Relaxed surfaces of Mg2CuAlTe4 (I-4)

Miller indices refer to the conventional cell with roughly a = 6.2 Å, c = 12.2 Å. A slab's termination, or an adsorbate's site, needn't be the most stable one. Unless it was free, the lattice is the bulk crystal's, which may come from another functional.

A (102) slab (5 Al, 5 Cu, 10 Mg and 20 Te atoms), relaxed in r2SCAN+rVV10 with the first 8 atoms held:
40
Lattice="6.2527 0 0 0 17.5471 0 0 0 23.3088" pbc="T T F"
Te 4.7 4.373 11.546
Mg 3.126 2.089 11.674
Al 3.126 6.476 11.674
Te 4.535 8.697 11.686
Cu 3.126 10.863 11.674
Mg 3.126 15.25 11.674
Te 4.844 17.455 11.701
Te 4.678 12.927 11.763
Te 5.022 4.326 6.909
Te 4.75 8.831 7.129
Te 4.601 13.085 7.078
Te 4.906 17.344 7.272
Mg 3.66 2.181 7.833
Mg 3.613 6.384 7.831
Al 3.551 10.946 7.942
Cu 3.654 15.26 7.947
Cu 5.985 4.265 9.283
Mg 6.148 13.191 9.375
Te 1.591 15.354 9.389
Al 0.04 17.481 9.438
Te 1.403 2.193 9.484
Mg 0.026 8.631 9.489
Te 1.512 6.291 9.576
Te 1.596 10.943 9.587
Te 1.504 10.851 13.71
Mg 0.014 4.281 13.922
Te 1.736 6.457 13.886
Al 0.031 13.008 13.875
Te 1.375 15.284 13.871
Te 1.536 1.877 13.95
Mg 6.126 8.54 14.037
Cu 6.054 17.401 14.001
Al 3.627 2.068 15.452
Cu 3.722 6.413 15.467
Mg 3.565 10.682 15.53
Mg 3.587 15.275 15.48
Te 4.97 13.005 16.136
Te 4.724 4.22 16.23
Te 4.849 17.537 16.288
Te 4.802 8.475 16.406

A (101) slab (3 Al, 3 Cu, 6 Mg and 12 Te atoms), relaxed in r2SCAN+rVV10 with the first 11 atoms held:
24
Lattice="6.2527 0 0 -3.1263 6.9031 0 0 0 30.3445" pbc="T T F"
Te 4.678 0.569 11.463
Cu 0 5.487 12.035
Te 1.409 3.437 12.735
Al 0 1.328 13.429
Te -1.552 6.196 13.976
Mg 3.126 4.071 14.822
Te 4.844 2.011 15.542
Mg 0 6.815 16.216
Te 1.552 4.641 17.038
Cu 0 2.656 17.61
Te 1.409 0.605 18.309
Te 1.258 6.409 7.147
Te 1.596 2.219 8.274
Al 0.418 4.485 8.46
Mg -0.055 0.122 9.077
Te -1.573 4.902 10.071
Mg 3.074 2.663 10.56
Al 3.14 5.405 18.938
Te 4.631 3.307 19.57
Mg 2.975 1.231 20.526
Te 1.623 6.015 21.03
Mg 0.365 3.565 21.444
Cu 0.219 0.414 22.146
Te 1.869 1.943 22.979

A (103) slab (3 Al, 3 Cu, 6 Mg and 12 Te atoms), relaxed in r2SCAN+rVV10 with the first 10 atoms held:
24
Lattice="6.2527 0 0 -3.1263 11.218 0 0 0 24.1995" pbc="T T F"
Te -1.717 7.24 10.179
Cu 3.126 9.367 10.59
Te 1.552 0.156 11.081
Mg 0 2.451 11.448
Te 1.717 4.608 11.906
Mg 0 6.753 12.306
Te 1.574 9.018 12.627
Al 0 11.055 13.163
Te 4.535 2.013 13.609
Cu 3.126 4.139 14.021
Te 1.931 5.488 7.416
Te 2.072 9.785 8.166
Cu 0.208 4.039 8.251
Mg 0.562 7.597 8.588
Te 4.575 2.909 9.246
Mg 3.608 0.3 9.315
Al 3.1 5.068 9.713
Te -1.55 6.16 14.499
Mg 3.147 8.522 15
Mg 0.438 1.698 15.271
Te -1.269 10.609 15.393
Al 0.576 6.035 16.012
Te 1.795 3.809 16.257
Te 1.521 8.031 17.136
